Relaxed structures: CaRu on amorphous ZrO2

The learned potential PET-MAD made the oxide and the electrode by melting and quenching. DFT then relaxed the atoms toward forces of 0.1 eV/Å.

A periodic stack of oxide and electrode (Ca22O84Ru21Zr42), relaxed in r2SCAN:
169
Lattice="10.5 0 0 0 10.5 0 0 0 25.2006" pbc="T T T"
O 2.717 7.734 0.046
Zr 3.115 3.245 0.164
Zr 0.972 6.434 0.281
Zr 3.582 10.227 0.31
Zr 9.301 9.888 0.542
Zr 9.79 3.037 0.638
O 8.195 8.105 0.604
Zr 6.724 1.583 1.018
O 5.063 3.146 1.109
O 4.918 8.829 1.214
O 7.798 3.409 1.291
O 0.166 4.742 1.288
O 0.094 8.338 1.298
O 10.407 1.057 1.351
O 3.126 1.396 1.533
Zr 6.229 4.988 1.481
O 7.601 10.292 1.614
O 4.45 6.168 1.668
Zr 6.825 8.307 2.045
O 2.467 9.537 2.129
O 2.68 3.768 2.164
O 1.76 6.579 2.301
O 7.361 6.288 2.587
Zr 3.517 7.766 2.555
Zr 1.419 0.8 2.663
O 5.796 1.313 2.97
Zr 4.207 2.682 3.114
Zr 1.248 4.645 3.326
Zr 0.447 8.014 3.273
O 0.19 2.855 3.517
O 5.445 4.337 3.453
O 5.29 8.096 3.702
O 8.765 8.308 3.65
O 0.351 10.031 3.797
O 10.363 6.109 3.987
O 2.666 1.488 4.119
O 8.373 1.022 4.218
Zr 8.374 6.352 4.264
O 2.382 7.947 4.337
O 8.1 4.344 4.546
O 2.489 4.659 4.844
Zr 6.495 1.008 4.933
O 4.862 2.457 5.143
Zr 9.357 2.739 5.12
Zr 6.114 4.259 5.329
Zr 9.352 9.913 5.293
O 6.801 6.477 5.59
Zr 5.705 8.296 5.635
O 4.939 10.293 5.608
O 0.022 8.266 5.838
O 7.359 9.622 5.773
Zr 3.257 0.9 5.926
O 7.198 2.595 6.151
O 9.956 1.036 6.264
Zr 2.057 8.005 6.308
O 10.374 3.81 6.407
O 4.198 7.732 6.739
O 2.238 9.944 6.759
Zr 2.823 4.352 6.895
O 4.93 4.672 6.94
O 2.572 2.366 7.014
O 1.845 6.27 7.364
Ca 10.126 5.579 7.785
Ca 0.514 2.163 7.935
Ca 6.616 3.337 8.416
Ca 4.582 6.343 8.63
Ru 1.884 4.742 9.363
Ru 4.073 3.679 10.058
Ru 10.017 3.683 10.236
Ca 3.93 0.843 10.564
Ru 8.192 5.173 10.585
Ca 1.849 7.829 10.885
Ca 0.033 0.799 11.126
Ru 5.885 4.905 11.131
Ru 1.833 3.224 11.303
Ca 6.189 7.755 11.37
Ca 7.498 2.438 11.506
Ru 3.101 5.431 11.694
Ru 0.415 5.22 12.04
Ru 4.328 3.229 12.593
Ca 9.331 7.808 12.588
Ru 10.191 3.084 13.047
Ru 8.29 5.119 12.962
Ru 1.848 6.721 13.594
Ca 2.249 1.253 13.743
Ru 4.435 5.616 13.699
Ru 6.318 3.764 13.828
Ru 2.061 4.195 13.768
Ca 6.09 0.729 13.926
Ru 6.617 6.607 13.931
Ca 4.151 8.523 13.991
Ca 9.477 0.247 14.432
Ru 1.164 8.764 14.387
Ru 10.264 5.583 14.547
Ru 8.374 2.867 14.563
Ru 7.448 8.513 14.982
Ru 9.688 7.673 15.465
Ca 4.169 3.392 15.891
Ca 0.305 3.312 16.363
Ca 7.062 5.455 16.446
Ca 2.76 6.409 16.459
Ca 7.07 1.939 17.031
Ca 2.298 9.598 17.047
O 5.722 3.803 17.452
Zr 10.111 6.484 17.662
Ca 5.813 9.126 17.664
O 3.788 8.037 17.874
Ca 9.403 9.699 17.85
O 0.765 8.106 18.125
O 7.455 0.01 18.423
O 3.53 5.326 18.397
O 8.184 5.829 18.473
O 10.48 3.941 18.667
O 4.873 0.471 18.8
O 2.927 2.982 19.025
O 7.458 2.587 19.161
O 2.021 10.35 19.204
Zr 5.089 4.12 19.304
Zr 1.766 4.696 19.402
Zr 8.68 4.116 19.611
Zr 4.088 7.025 19.585
Zr 3.364 1.248 19.836
O 5.906 8.22 19.92
Zr 6.582 0.913 19.978
Zr 1.364 8.623 20.026
O 9.847 9.168 20.006
O 1.965 6.623 20.111
Zr 7.337 6.746 20.451
O 6.769 4.704 20.573
O 5.081 2.37 20.669
O 9.461 5.993 20.678
O 4.069 5.059 21.018
O 3.399 8.457 21.218
O 8.02 0.779 21.452
O 9.16 3.504 21.479
O 1.237 4.355 21.594
O 5.533 0.077 21.698
O 2.891 1.294 21.826
Zr 9.351 9.805 21.811
O 7.775 8.365 21.851
O 0.974 9.361 21.983
Zr 5.382 8.569 22.082
Zr 5.822 5.002 22.534
Zr 9.944 5.203 22.47
Zr 2.761 5.168 22.627
O 10.159 1.09 22.656
O 7.806 5.804 22.652
Zr 4.871 1.656 22.856
Zr 8.448 2.267 22.922
O 6.521 2.917 22.944
O 4.179 6.702 23.018
O 1.315 6.647 23.062
Zr 2.36 8.417 23.15
Zr 1.511 1.163 23.317
O 4.055 3.69 23.337
O 4.086 9.359 23.671
O 9.3 9.223 23.818
Zr 8.111 7.503 23.863
O 6.223 8.145 23.924
O 9.431 3.732 23.988
O 3.382 1.47 24.28
O 9.762 6.346 24.322
O 1.693 10.028 24.464
O 5.913 5.361 24.648
O 1.19 2.588 24.748
O 5.613 0.812 24.802
O 2.393 5.066 24.769
O 8.454 1.377 24.88
Zr 4.803 7.126 25.011

A periodic stack of oxide and electrode (Ca22O84Ru21Zr42), relaxed in r2SCAN:
169
Lattice="10.5 0 0 0 10.5 0 0 0 24.6939" pbc="T T T"
Zr 7.153 5.567 0.073
O 6.008 9.809 0.15
Zr 7.36 0.957 0.248
Zr 2.241 3.118 0.471
O 3.265 1.288 0.594
Zr 9.617 3.335 0.82
O 0.499 7.314 1.097
Zr 9.448 8.854 1.111
O 3.338 6.55 1.238
O 0.78 4.588 1.351
O 0.633 2.034 1.453
O 8.649 5.14 1.67
Zr 2.343 8.417 1.741
O 6.122 5.011 1.799
O 6.007 1.305 1.856
O 0.718 9.692 1.919
O 8.597 0.052 1.959
O 8.067 2.664 1.978
O 3.626 3.435 2.026
O 3.677 9.932 2.547
Zr 4.149 1.447 2.576
Zr 4.205 5.343 2.614
Zr 10.298 5.985 2.575
O 8.811 7.714 2.679
Zr 0.547 0.838 3.124
Zr 7.488 4.266 3.263
Zr 7.45 0.792 3.449
O 6.482 9.369 3.417
O 2.693 7.924 3.698
O 2.254 1.771 3.849
O 5.013 6.85 3.776
O 9.483 1.557 4.029
O 9.583 4.502 4.009
O 2.685 5.112 4.064
Zr 4.621 8.897 4.146
O 5.223 1.114 4.33
O 5.482 4.273 4.252
O 0.229 6.83 4.347
Zr 7.769 8.144 4.48
O 7.381 2.636 4.586
O 7.589 5.935 4.731
O 0.928 10.171 4.891
O 8.467 9.965 4.975
Zr 1.935 3.52 5.167
Zr 2.081 6.861 5.364
Zr 5.605 5.958 5.619
Zr 5.562 2.658 5.738
O 6.074 8.048 5.696
Zr 9.578 5.651 5.781
O 3.722 9.612 5.815
Zr 2.379 0.592 6.048
Zr 9.041 2.169 5.998
O 0.654 2.261 6.105
O 3.432 2.562 6.101
O 1.098 5.126 6.183
O 8.945 7.598 6.336
Zr 10.16 9.399 6.286
O 3.816 6.561 6.498
O 1.152 7.971 6.729
O 8.927 4.038 6.792
O 5.483 4.354 6.904
O 6.971 2.028 6.998
O 9.318 0.584 7.272
Ca 4.854 8.503 7.563
Ca 3.763 5.122 8.377
Ca 7.381 0.502 8.544
Ca 7.263 3.984 8.464
Ca 1.595 8.307 8.932
Ca 8.429 7.56 9.01
Ca 0.198 1.04 9.058
Ru 6.092 6.285 10.064
Ru 5.868 9.082 10.096
Ca 3.708 0.384 10.278
Ru 1.958 6.352 10.904
Ru 4.227 7.391 10.953
Ru 7.899 2.373 11.07
Ca 0.117 3.946 11.11
Ru 7.792 5.34 11.319
Ru 0.187 9.387 11.311
Ru 6.715 0.351 11.402
Ru 10.166 6.929 11.517
Ca 4.582 4.166 11.804
Ru 9.471 0.801 11.959
Ca 7.373 8.069 12.264
Ru 2.292 8.619 12.254
Ru 5.063 1.256 12.867
Ru 4.286 9.546 13.004
Ca 1.922 1.305 13.107
Ru 7.925 3.567 13.186
Ru 2.196 6.077 13.261
Ru 9.18 5.732 13.442
Ru 4.521 6.75 13.381
Ru 0.643 4.35 13.92
Ru 6.374 5.42 13.903
Ru 9.809 2.348 13.953
Ca 0.11 8.737 14.132
Ca 7.547 0.553 14.3
Ru 5.754 2.889 14.371
Ca 3.506 4.457 15.474
Ca 7.471 7.51 15.548
Ca 3.364 8.191 15.555
Ca 4.228 0.777 15.879
Ca 0.119 5.719 16.173
Ca 7.577 3.387 16.361
Ca 0.193 1.764 17.122
O 4.673 9.58 17.35
O 8.042 8.816 17.403
O 1.122 4.666 17.903
O 3.811 4.687 18.115
O 6.163 3.324 18.202
Ca 5.75 5.812 18.205
Zr 9.976 8.704 18.209
O 9.077 3.256 18.438
Zr 6.394 9.424 18.441
Zr 2.46 6.162 18.6
O 9.956 0.19 18.674
O 9.393 6.343 18.841
Zr 4.272 2.917 18.934
O 1.403 8.033 18.91
Zr 3.017 9.455 18.883
O 3.003 1.159 19.125
O 4.001 7.326 19.199
O 6.617 7.66 19.43
O 7.163 0.484 19.465
Zr 10.384 4.589 19.455
Zr 7.464 3.249 19.802
O 4.911 9.669 20.053
O 6.599 5.098 20.157
O 9.543 8.669 20.273
O 1.441 5.853 20.474
Zr 9.115 0.19 20.602
Zr 8.17 6.547 20.567
O 1.813 9.849 20.567
O 5.631 2.45 20.664
O 0.757 3.214 20.789
O 3.264 3.278 20.827
O 8.848 4.464 20.903
Zr 2.059 1.348 20.994
Zr 4.989 7.657 21.031
O 8.187 1.994 21.273
Zr 1.03 8.008 21.298
Zr 5.96 0.482 21.37
O 0.072 1.018 21.702
O 9.758 6.677 21.827
O 7.581 9.883 21.842
O 3.052 7.818 21.899
O 6.846 7.191 21.972
Zr 2.03 4.474 22.089
O 4.346 5.705 22.073
O 3.58 0.852 22.235
Zr 5.007 3.779 22.295
Zr 9.701 3.062 22.375
O 5.197 9.173 22.53
O 0.557 8.328 23.159
O 5.926 1.358 23.33
O 0.975 3.099 23.541
O 6.502 4.238 23.472
Zr 7.027 8.591 23.502
O 3.53 3.68 23.65
O 1.887 5.913 23.589
Zr 10.385 6.412 23.723
Zr 3.66 6.981 23.768
O 9.163 4.657 23.905
Zr 4.254 0.044 23.988
O 8.833 2.08 24.091
O 8.502 9.829 24.281
O 5.708 6.956 24.351
O 8.443 7.265 24.526
O 3.211 8.844 24.605

A periodic stack of oxide and electrode (Ca22O84Ru21Zr42), relaxed in r2SCAN:
169
Lattice="10.5 0 0 0 10.5 0 0 0 24.7781" pbc="T T T"
Zr 4.536 0.273 0.034
Zr 4.242 3.739 0.13
Zr 7.806 9.145 0.277
Zr 7.678 1.799 0.37
O 9.334 3.113 0.412
O 2.079 7.737 0.431
O 5.599 2.173 0.451
O 5.915 4.944 0.466
O 2.911 5.085 0.72
O 0.766 0.671 1.04
O 9.837 8.444 1.094
O 2.999 10.034 1.085
O 8.673 0.219 1.304
O 0.584 5.779 1.493
O 6.066 0.03 1.569
Zr 6.189 6.588 1.67
O 1.075 3.049 1.807
O 8.346 5.295 1.821
O 4.851 8.033 1.805
Zr 2.57 1.324 2.192
O 7.478 2.57 2.304
O 3.741 3.193 2.331
O 7.451 8.172 2.316
Zr 2.565 8.404 2.324
Zr 9.642 6.847 2.419
Zr 10.281 10.047 2.519
Zr 9.4 3.432 2.569
Zr 5.459 1.9 2.663
Zr 2.118 4.678 2.668
O 2.94 6.502 3.034
Zr 5.818 9.304 3.237
O 0.63 7.956 3.399
O 1.739 10.191 3.409
O 4.162 0.531 3.512
O 9.936 1.672 3.515
O 5.822 6 3.613
O 0.196 4.678 3.71
O 4.092 8.631 4.158
O 6.74 0.499 4.368
O 8.264 3.93 4.514
O 9.064 6.735 4.505
O 5.295 2.916 4.576
O 9.648 9.788 4.556
O 2.077 1.897 4.747
O 2.932 4.72 4.801
Zr 3.763 6.618 4.917
O 6.752 8.313 4.924
Zr 2.971 10.183 5.147
Zr 7.083 6.261 5.167
Zr 7.128 2.42 5.314
Zr 0.081 1.324 5.372
Zr 0.314 8.194 5.545
Zr 9.92 4.876 5.612
Zr 3.555 2.927 5.713
O 2.383 7.919 5.737
Zr 7.907 9.744 5.691
O 1.119 10.183 6.149
O 8.625 1.202 6.245
O 5.301 6.351 6.267
O 3.901 0.925 6.396
O 10.491 3.12 6.407
O 0.399 6.326 6.649
O 8.199 5.36 6.697
O 9.229 8.617 6.884
O 6.399 2.757 7.105
O 3.203 3.572 7.561
Ca 5.432 0.774 7.997
Ca 8.404 3.123 8.343
Ca 9.223 6.711 8.334
Ca 5.519 7.381 8.335
Ca 1.981 5.482 8.459
Ca 8.598 9.804 8.851
Ca 1.892 2.182 9.059
Ca 5.026 3.881 9.101
Ca 1.956 9.119 10.176
Ru 8.361 5.182 10.543
Ru 6.09 1.607 10.715
Ru 10.287 3.627 10.72
Ru 5.946 6.03 10.915
Ru 7.657 7.735 10.876
Ru 0.411 5.944 11.081
Ru 3.663 6.5 11.06
Ca 5.214 9.37 11.206
Ru 2.535 4.125 11.321
Ru 9.884 8.208 11.324
Ru 3.842 1.879 11.434
Ca 8.827 0.837 11.646
Ru 7.02 3.498 11.762
Ru 1.155 1.799 12.011
Ru 4.804 4.123 12.473
Ru 0.641 9.794 12.654
Ru 2.652 8.268 12.847
Ru 0.674 4.197 13.04
Ru 2.992 0.13 13.111
Ru 8.958 3.193 13.137
Ca 8.396 5.934 13.148
Ru 2.659 5.764 13.297
Ru 0.555 7.098 13.364
Ca 5.744 1.254 13.602
Ru 2.854 2.906 13.617
Ca 5.234 7.162 13.668
Ca 8.917 8.944 14.341
Ca 0.228 1.577 14.687
Ca 7.165 3.666 15.502
Ca 0.108 5.293 15.73
Ca 3.485 4.58 15.801
Ca 2.348 8.044 15.926
Ca 3.293 0.915 16.238
Ca 6.442 7.067 17.182
O 1.825 6.048 17.326
O 7.023 3.349 17.75
O 2.708 9.661 17.807
O 4.883 1.067 17.925
O 4.189 4.318 17.995
O 4.44 7.511 18.183
O 10.377 8.261 18.397
O 6.825 8.965 18.477
Zr 4.868 9.58 18.532
O 0.83 1.231 18.762
Zr 5.305 2.873 18.757
O 10.011 4.254 18.833
Zr 8.055 4.668 18.904
Zr 3.271 6.018 18.88
Zr 0.376 6.251 19.015
Zr 1.082 9.75 19.079
O 7.033 6.42 19.476
Zr 8.497 8.148 19.485
Zr 0.545 2.787 19.944
O 2.08 7.423 20.007
O 1.757 4.662 20.052
O 6.651 3.798 20.342
O 9.616 9.719 20.453
O 4.64 10.054 20.464
O 4.482 2.324 20.572
O 4.344 5.404 20.602
O 9.709 6.785 20.715
O 1.979 9.892 20.837
O 9.624 2.179 21.1
O 7.14 0.818 21.244
Zr 6.063 6.35 21.245
O 2.002 2.376 21.4
O 7.437 8.227 21.449
Zr 3.257 0.799 21.563
Zr 2.917 4.314 21.769
O 4.803 7.842 21.824
Zr 6.202 2.533 21.91
Zr 2.661 8.055 21.906
Zr 9.133 0.423 22.004
Zr 6.021 9.645 22.118
O 7.483 5.748 22.514
Zr 9.18 7.247 22.567
O 2.789 6.119 22.709
O 4.952 0.944 22.78
O 4.569 3.722 22.893
O 0.856 7.744 22.947
O 2.923 9.794 23.177
O 0.202 0.858 23.323
O 1.504 4.017 23.444
O 9.203 9.072 23.427
O 7.383 3.18 23.46
O 7.611 0.41 23.661
O 9.804 5.75 23.828
O 5.834 9.201 24.069
Zr 1.363 6.019 24.301
Zr 7.973 4.961 24.409
Zr 0.842 2.37 24.506
Zr 1.057 9.41 24.582
O 2.918 1.972 24.754
O 7.532 7.068 24.757

A periodic stack of oxide and electrode (Ca22O84Ru21Zr42), relaxed in r2SCAN:
169
Lattice="10.5 0 0 0 10.5 0 0 0 24.7196" pbc="T T T"
Zr 3.263 9.317 0.038
O 2.076 5.812 0.111
Zr 7.12 8.543 0.145
O 5.951 3.784 0.177
Zr 7.622 5.163 0.21
O 7.895 10.421 0.3
Zr 6.79 1.824 0.423
O 8.514 3.024 0.358
Zr 4.11 5.747 0.589
O 10.281 1.201 1.103
O 8.336 7.117 1.205
O 2.51 0.146 1.322
O 3.654 7.706 1.261
O 0.447 3.665 1.416
O 10.406 9 1.461
O 5.201 1.285 1.671
O 3.294 4.065 1.797
O 0.354 6.501 2.013
O 6.042 8.896 1.952
O 7.973 4.554 2.222
O 5.385 5.949 2.202
O 7.599 1.645 2.38
Zr 9.245 2.836 2.384
Zr 0.933 0.084 2.567
Zr 1.503 4.925 2.586
Zr 3.86 2.284 2.791
Zr 9.48 7.73 3.006
Zr 6.509 0.021 3.095
Zr 4.573 7.742 3.197
O 8.341 9.446 3.451
O 2.139 1.494 3.629
Zr 6.591 5.089 3.568
O 2.854 6.416 3.627
O 10.088 1.395 3.731
O 5.172 3.569 3.831
O 10.277 4.043 3.838
O 4.924 1.027 4.248
O 7.952 6.655 4.154
O 0.369 9.24 4.173
O 2.321 3.942 4.356
O 5.804 9.004 4.472
O 0.005 6.705 4.685
O 5.407 6.339 4.888
O 7.471 0.991 4.974
Zr 0.829 2.568 5.045
O 7.607 3.932 5.011
Zr 1.924 7.86 4.997
Zr 9.142 10.42 5.115
Zr 3.708 5.113 5.276
Zr 9.252 5.255 5.425
Zr 6.065 2.425 5.523
Zr 4.376 9.892 5.683
Zr 6.96 7.68 5.887
O 10.406 1.093 6.295
O 4.733 3.783 6.365
O 8.21 9.182 6.427
O 10.457 4.003 6.466
O 2.58 6.276 6.463
O 2.569 9.158 6.461
O 5.208 0.952 6.811
O 8.018 6.21 6.822
O 5.474 8.585 7.018
Ca 1.272 0.028 7.765
Ca 3.938 2.498 7.974
Ca 9.477 2.473 8.017
Ca 3.772 7.499 8.089
Ca 1.216 5.104 8.229
Ca 6.729 10.356 8.223
Ca 7.423 5.369 9.007
Ru 6.825 2.553 9.685
Ru 1.733 2.976 10.126
Ru 0.313 1.059 10.23
Ru 4.802 3.542 10.314
Ru 9.714 4.062 10.538
Ru 3.437 5.574 10.567
Ru 8.601 1.697 10.938
Ca 1.353 7.839 10.921
Ca 3.342 0.734 10.978
Ca 5.788 7.429 11.627
Ru 1.078 4.977 11.681
Ru 9.231 6.186 11.915
Ru 7.823 3.821 12.089
Ru 3.083 3.505 12.291
Ca 8.922 9.302 12.432
Ru 5.377 4.542 12.467
Ca 5.996 1.605 12.871
Ca 0.476 2.001 12.888
Ru 3.164 6.296 13.073
Ru 0.557 6.73 13.687
Ru 9.597 4.668 13.82
Ca 2.982 9.235 13.968
Ru 8.002 6.744 14.136
Ru 3.339 1.827 14.159
Ru 1.632 4.445 14.182
Ru 5.373 6.455 14.199
Ru 7.051 4.505 14.283
Ru 4.197 3.973 14.64
Ca 8.511 2.215 15.557
Ca 10.167 9.032 15.879
Ca 2.636 6.419 16.033
Ca 6.126 8.528 16.194
Ca 1.948 2.532 16.558
Ca 9.459 5.673 16.646
Ca 5.134 1.433 16.662
Ca 5.907 5.177 16.752
O 7.49 1.941 17.55
O 0.462 9.527 17.92
O 5.628 9.966 17.958
O 0.396 2.337 18.209
O 7.744 5.293 18.247
O 5.43 6.95 18.226
O 3.252 1.245 18.331
O 2.687 7.148 18.256
O 0.181 5.789 18.708
Zr 7.425 0.29 18.834
O 5.184 4.18 18.757
O 2.61 4.26 19.015
Zr 0.894 7.758 18.951
Zr 7.149 3.307 19.069
Zr 0.726 0.591 19.236
Zr 3.924 5.946 19.345
Zr 7.12 6.785 19.421
Zr 4.171 10.086 19.405
Zr 0.605 3.97 19.502
O 7.89 8.63 19.459
Zr 4.016 2.711 19.666
O 9.345 0.544 19.886
O 2.217 9.515 19.936
O 8.924 3.667 20.239
O 1.596 1.958 20.592
O 5.598 6.156 20.728
O 0.093 8.495 20.84
O 6.943 0.061 20.923
O 4.177 0.996 20.88
O 6.324 3 20.945
O 2.878 6.62 21.004
O 8.371 6.666 21.128
O 4.704 8.877 21.088
Zr 8.228 1.754 21.413
O 0.688 4.661 21.374
Zr 8.613 8.891 21.449
O 3.646 3.613 21.52
Zr 2.024 8.442 21.903
Zr 9.182 5 22.002
Zr 5.381 0.06 22.388
Zr 2.529 1.746 22.423
Zr 5.244 7.219 22.424
O 9.128 0.074 22.476
O 9.437 2.979 22.629
Zr 5.473 3.526 22.709
Zr 2.259 5.287 22.666
O 0.877 6.786 22.738
O 6.8 8.584 22.663
O 3.028 10.188 22.758
O 7.29 4.751 22.887
O 6.83 1.63 23.096
O 4.405 1.843 23.341
O 4.331 5.261 23.271
O 3.474 7.662 23.288
O 0.838 1.093 23.485
O 1.846 3.437 23.489
O 9.141 8.301 23.742
O 1.227 8.893 23.996
O 9.567 5.362 24.077
O 5.213 9.688 24.244
Zr 0.068 2.808 24.278
Zr 9.987 10.176 24.31
O 6.073 6.714 24.413
Zr 0.171 7.11 24.701

A periodic stack of oxide and electrode (Ca22O84Ru21Zr42), relaxed in r2SCAN:
169
Lattice="10.5 0 0 0 10.5 0 0 0 24.086" pbc="T T T"
Zr 1.926 2.629 0.011
Zr 1.92 8.186 0.183
Zr 9.669 0.428 0.35
O 0.3 9.33 0.376
Zr 7.309 3.131 0.487
O 3.202 4.266 0.462
Zr 9.638 5.845 0.549
O 3.232 1.446 1.038
O 5.813 9.81 1.006
O 0.678 4.016 1.101
O 0.86 6.671 1.101
O 3.523 6.765 1.124
O 6.176 7.211 1.081
O 3.056 9.35 1.356
O 0.657 1.451 1.487
O 5.898 1.877 1.534
O 5.789 4.499 1.502
O 8.495 4.526 1.592
O 8.495 1.814 1.714
Zr 2.177 5.298 2.007
O 8.685 9.81 2.03
O 8.883 7.025 2.118
Zr 4.665 8.302 2.219
Zr 6.982 0.312 2.453
Zr 7.106 6.016 2.584
Zr 2.337 0.433 2.728
Zr 10.128 2.868 2.702
Zr 5.322 3.189 3.182
O 3.449 4.202 3.28
O 0.271 4.674 3.537
O 5.132 6.703 3.463
Zr 9.392 8.499 3.513
O 3.946 1.528 3.606
O 6.051 9.336 3.596
O 2.263 6.549 3.726
O 3.469 9.299 3.723
O 0.712 9.811 3.676
O 1.322 2.115 3.79
O 6.916 4.38 3.883
O 6.446 1.496 4.085
O 7.732 6.948 4.333
O 9.301 1.887 4.369
Zr 3.911 5.731 4.876
O 8.484 9.57 4.919
O 0.081 7.633 5.022
Zr 4.672 0.056 5.082
Zr 2.904 2.641 5.142
Zr 2.113 8.616 5.133
Zr 0.649 5.691 5.186
Zr 0.408 0.851 5.335
O 4.744 3.805 5.306
Zr 6.484 8.194 5.561
Zr 7.772 1.266 5.693
O 2.186 4.488 5.837
Zr 7.48 5.152 5.764
O 5.582 6.332 6.08
O 2.692 6.944 6.158
O 9.451 5.301 6.295
O 7.408 3.071 6.446
O 6.363 10.285 6.354
O 4.125 1.528 6.488
O 1.043 9.707 6.501
O 1.43 2.08 6.557
O 9.353 0.803 6.875
Ca 9.504 8.995 7.008
Ca 5.388 3.128 7.515
Ca 2.497 0.437 7.86
Ca 4.194 6.905 7.932
Ca 1.722 3.863 8.073
Ca 8.764 6.07 8.513
Ca 5.938 9.757 8.616
Ca 8.925 2.128 8.689
Ca 1.45 8.049 10.25
Ru 1.355 1.467 10.535
Ru 3.343 6.007 10.531
Ca 0.136 4.458 10.98
Ca 6.145 5.262 10.995
Ca 3.665 3.139 11.19
Ru 4.349 8.063 11.309
Ru 9.573 1.435 11.378
Ca 8.834 8.639 11.433
Ru 3.201 0.041 11.694
Ca 6.516 0.728 11.718
Ru 0.817 10.373 12.364
Ru 8.438 5.29 12.7
Ru 2.23 5.79 12.67
Ru 8.269 2.926 12.777
Ru 6.435 7.578 12.877
Ru 2.326 8.485 12.892
Ru 0.064 6.622 13.068
Ru 4.393 1.41 13.445
Ca 1.113 2.723 13.408
Ru 5.958 3.223 13.443
Ru 4.247 6.579 13.517
Ru 4.908 9.469 13.533
Ru 9.118 0.582 13.714
Ru 10.364 8.887 14.02
Ru 7.483 9.437 14.101
Ru 6.253 5.471 14.273
Ru 8.484 7.117 14.276
Ca 2.371 0 15.037
Ca 8.721 4.178 15.437
Ca 6.614 1.206 15.584
Ca 1.555 7.042 15.663
Ca 3.894 4.311 15.781
Ca 5.225 7.903 16.025
Ca 8.739 8.511 16.774
O 2.545 0.439 17.191
O 1.972 5.234 17.254
O 3.037 7.938 17.326
O 4.7 5.482 17.687
O 6.803 7.566 17.689
O 8.546 4.706 17.808
O 10.391 7.222 17.759
O 7.359 1.747 17.85
O 10.463 2.837 17.86
O 5.154 10.099 18.099
Zr 0.195 5.183 18.194
Zr 6.643 5.495 18.159
Zr 1.54 1.686 18.409
Zr 3.249 9.546 18.532
Zr 3.127 6.314 18.676
O 3.403 2.413 18.847
Zr 5.653 1.448 19.003
Zr 8.539 2.956 18.992
O 8.714 9.077 19.233
O 1.181 10.189 19.165
O 6.402 3.638 19.278
Zr 0.145 8.312 19.484
Zr 6.571 8.51 19.464
O 4.612 7.84 19.707
O 0.03 4.288 20.037
O 7.018 6.349 19.965
O 6.698 0.049 20.134
O 2.121 7.75 20.147
O 2.857 4.995 20.202
O 1.4 2.006 20.462
O 3.406 10.127 20.493
O 9.091 1.623 20.56
O 5.023 2.11 20.801
O 9.944 6.923 20.79
Zr 3.209 3.088 20.914
O 8.246 4.078 20.986
Zr 1.202 5.778 21.235
Zr 8.479 10.223 21.152
O 10.397 9.563 21.323
Zr 1.587 0.181 21.43
Zr 6.297 3.533 21.536
O 7.394 8.33 21.466
Zr 3.785 8.289 21.624
Zr 8.273 6.198 21.661
Zr 10.088 3.095 21.805
O 4.535 4.37 22.107
O 1.575 3.822 22.279
O 3.182 1.696 22.593
O 2.397 6.905 22.61
O 5.14 9.701 22.645
O 9.966 5.199 22.663
O 5.198 7.158 22.722
O 2.483 9.453 22.762
O 0.519 1.353 22.913
O 6.151 2.142 23.101
O 6.858 4.799 23.158
O 8.12 10.185 23.21
O 8.869 2.614 23.374
O 8.35 7.08 23.517
Zr 6.691 8.496 23.51
Zr 4.736 0.85 23.781
Zr 4.809 5.471 23.907
